Relaxed surfaces of BiSbCu2Se4 (Pmn21)

Miller indices refer to the conventional cell with roughly a = 4.0 Å, b = 6.4 Å, c = 15.1 Å. A slab's termination, or an adsorbate's site, needn't be the most stable one. Unless it was free, the lattice is the bulk crystal's, which may come from another functional.

A (001) slab (2 Bi, 4 Cu, 2 Sb and 8 Se atoms), relaxed in r2SCAN+D4 with the first 8 atoms held:
16
Lattice="4.025 0 0 0 6.4133 0 0 0 27.2064" pbc="T T F"
Bi 0 6.262 10.713
Se 0 2.479 11.297
Cu 2.013 3.196 12.422
Se 2.013 5.581 12.516
Se 2.013 2.384 14.69
Cu 2.013 0.004 14.773
Se 0 5.601 15.826
Sb 0 3.072 16.414
Se 0 3.951 7.139
Cu 0 6.176 7.796
Se 2.013 0.865 8.14
Sb 2.013 3.36 8.861
Bi 2.013 0.134 18.287
Cu 0 2.882 19
Se 2.013 4.017 19.17
Se 0 0.777 20.054

A (100) slab (6 Bi, 12 Cu, 6 Sb and 24 Se atoms), relaxed in r2SCAN+D4 with the first 16 atoms held:
48
Lattice="6.4133 0 0 0 14.92 0 0 0 24.5225" pbc="T T F"
Cu 3.196 2.558 11.255
Se 5.581 2.652 11.255
Se 2.384 4.826 11.255
Cu 0.004 4.909 11.255
Bi 0.151 8.308 11.255
Se 3.935 8.893 11.255
Se 0.812 13.421 11.255
Sb 3.341 14.01 11.255
Bi 6.262 0.848 13.268
Se 2.479 1.433 13.268
Se 5.601 5.961 13.268
Sb 3.072 6.55 13.268
Cu 3.217 10.018 13.268
Se 0.833 10.112 13.268
Se 4.029 12.286 13.268
Cu 6.41 12.368 13.268
Se 5.593 2.478 6.996
Se 2.32 4.903 7.233
Se 3.753 8.835 7.227
Se 0.654 13.438 7.205
Bi 6.238 8.115 7.445
Sb 3.025 14.152 7.518
Cu 3.511 2.997 7.889
Cu 0.141 4.385 7.921
Bi 6.093 0.857 9.045
Sb 2.865 6.571 9.096
Se 2.435 1.341 9.184
Se 5.519 6.027 9.221
Cu 3.138 9.986 9.237
Se 0.73 10.079 9.188
Cu 6.355 12.39 9.237
Se 3.945 12.294 9.264
Cu 3.275 2.526 15.286
Se 5.683 2.619 15.334
Se 2.468 4.834 15.259
Cu 0.059 4.93 15.285
Se 3.978 8.801 15.339
Se 0.894 13.487 15.302
Sb 3.548 14.031 15.426
Bi 0.32 8.317 15.478
Cu 2.902 10.457 16.633
Cu 6.272 11.845 16.602
Sb 3.388 6.692 17.005
Bi 0.175 0.655 17.077
Se 2.661 1.375 17.296
Se 5.759 5.978 17.318
Se 4.094 12.363 17.29
Se 0.82 9.938 17.527

A (105) slab (10 Bi, 20 Cu, 10 Sb and 40 Se atoms), relaxed in r2SCAN+D4 with the first 22 atoms held:
80
Lattice="6.4133 0 0 0 25.0524 0 0 0 25.2049" pbc="T T F"
Se 5.581 8.848 10.564
Se 0.833 21.374 10.564
Se 2.479 6.506 10.784
Se 3.935 19.032 10.784
Se 5.601 12.436 12.024
Se 0.812 24.962 12.024
Se 2.384 10.143 12.311
Se 4.029 22.669 12.311
Cu 0.004 10.192 12.377
Cu 6.41 22.718 12.377
Sb 3.341 0.26 12.497
Sb 3.072 12.786 12.497
Bi 6.262 2.924 12.711
Bi 0.151 15.45 12.711
Cu 3.196 5.559 12.886
Cu 3.217 18.085 12.886
Se 5.581 5.615 12.962
Se 0.833 18.141 12.962
Se 2.479 3.272 13.181
Se 3.935 15.798 13.181
Se 5.601 9.202 14.421
Se 0.812 21.729 14.421
Se 0.793 6.323 7.185
Se 5.62 18.849 7.185
Se 3.955 3.991 7.624
Se 2.458 16.517 7.624
Se 5.717 12.188 7.814
Se 0.696 24.714 7.814
Bi 6.221 9.602 7.944
Bi 0.192 22.128 7.944
Cu 6.236 4.384 8.07
Sb 3.148 6.557 8.084
Cu 0.177 16.91 8.07
Sb 3.265 19.083 8.084
Se 2.484 9.661 8.262
Se 3.929 22.187 8.262
Cu 3.605 11.676 8.597
Cu 2.809 24.202 8.597
Se 0.803 2.98 9.677
Se 5.61 15.506 9.677
Cu 0.047 0.634 9.861
Se 4.051 0.693 9.871
Se 2.362 13.22 9.871
Cu 6.366 13.16 9.861
Sb 3.359 3.273 10.111
Sb 3.054 15.799 10.111
Bi 6.218 6.152 10.296
Bi 0.195 18.679 10.296
Cu 3.181 8.869 10.411
Cu 3.232 21.395 10.411
Se 2.317 6.879 14.67
Se 4.096 19.405 14.67
Cu 6.343 6.857 14.885
Sb 3.016 9.531 14.915
Cu 0.07 19.383 14.885
Sb 3.397 22.058 14.915
Bi 0.145 12.352 15.132
Bi 6.269 24.878 15.132
Cu 3.188 2.543 15.344
Cu 3.226 15.069 15.344
Se 5.574 2.487 15.377
Se 0.84 15.013 15.377
Se 2.52 0.189 15.461
Se 3.893 12.716 15.461
Cu 0.339 4.109 16.598
Cu 6.074 16.635 16.598
Se 5.555 6.05 17
Cu 2.91 11.256 17.009
Se 0.858 18.577 17
Cu 3.503 23.783 17.009
Sb 2.95 6.082 17.209
Bi 6.309 9.084 17.229
Sb 3.463 18.608 17.209
Bi 0.104 21.61 17.229
Se 2.471 3.597 17.322
Se 3.942 16.123 17.322
Se 0.705 11.728 17.717
Se 5.708 24.254 17.717
Se 3.834 9.359 18.025
Se 2.579 21.885 18.025

A (103) slab (8 Bi, 16 Cu, 8 Sb and 32 Se atoms), relaxed in r2SCAN+D4 with the first 32 atoms held:
64
Lattice="6.4133 0 0 0 19.1941 0 0 0 25.3251" pbc="T T F"
Se 0.833 5.328 10.418
Cu 3.217 5.255 10.359
Cu 3.196 14.852 10.359
Se 5.581 14.925 10.418
Bi 0.151 2.66 10.848
Bi 6.262 12.257 10.848
Se 0.812 9.166 10.935
Se 5.601 18.763 10.935
Se 3.935 3.114 11.215
Se 2.479 12.711 11.215
Sb 3.072 0.027 11.306
Sb 3.341 9.624 11.306
Se 4.029 7.018 11.785
Cu 6.41 7.082 11.838
Se 2.384 16.615 11.785
Cu 0.004 16.679 11.838
Cu 3.217 2.723 13.487
Se 0.833 2.796 13.547
Cu 3.196 12.32 13.487
Se 5.581 12.393 13.547
Bi 0.151 0.128 13.976
Bi 6.262 9.725 13.976
Se 0.812 6.634 14.064
Se 5.601 16.231 14.064
Se 3.935 0.582 14.344
Se 2.479 10.179 14.344
Sb 3.341 7.092 14.434
Sb 3.072 16.689 14.434
Se 4.029 4.486 14.914
Se 2.384 14.083 14.914
Cu 6.41 4.55 14.966
Cu 0.004 14.147 14.966
Se 0.687 8.037 7.053
Se 5.726 17.634 7.053
Bi 0.179 5.537 7.708
Bi 6.234 15.134 7.708
Se 5.695 2.218 7.875
Cu 2.812 7.777 7.933
Se 0.719 11.815 7.875
Cu 3.601 17.374 7.933
Se 3.92 5.707 8.07
Se 2.493 15.304 8.07
Sb 3.323 2.741 8.511
Sb 3.09 12.338 8.511
Se 2.393 0.045 8.736
Cu 6.389 0.033 8.689
Cu 0.024 9.63 8.689
Se 4.021 9.642 8.736
Se 0.813 0.156 16.645
Cu 3.214 0.196 16.61
Cu 3.2 9.793 16.61
Se 5.601 9.753 16.645
Bi 0.122 7.03 16.871
Bi 6.292 16.627 16.871
Se 0.8 4.081 17.244
Se 5.614 13.678 17.244
Cu 6.053 2.055 17.36
Se 2.618 7.583 17.359
Cu 0.36 11.652 17.36
Se 3.796 17.18 17.359
Sb 3.386 4.233 17.555
Sb 3.027 13.83 17.555
Se 3.901 1.839 18.174
Se 2.512 11.436 18.174
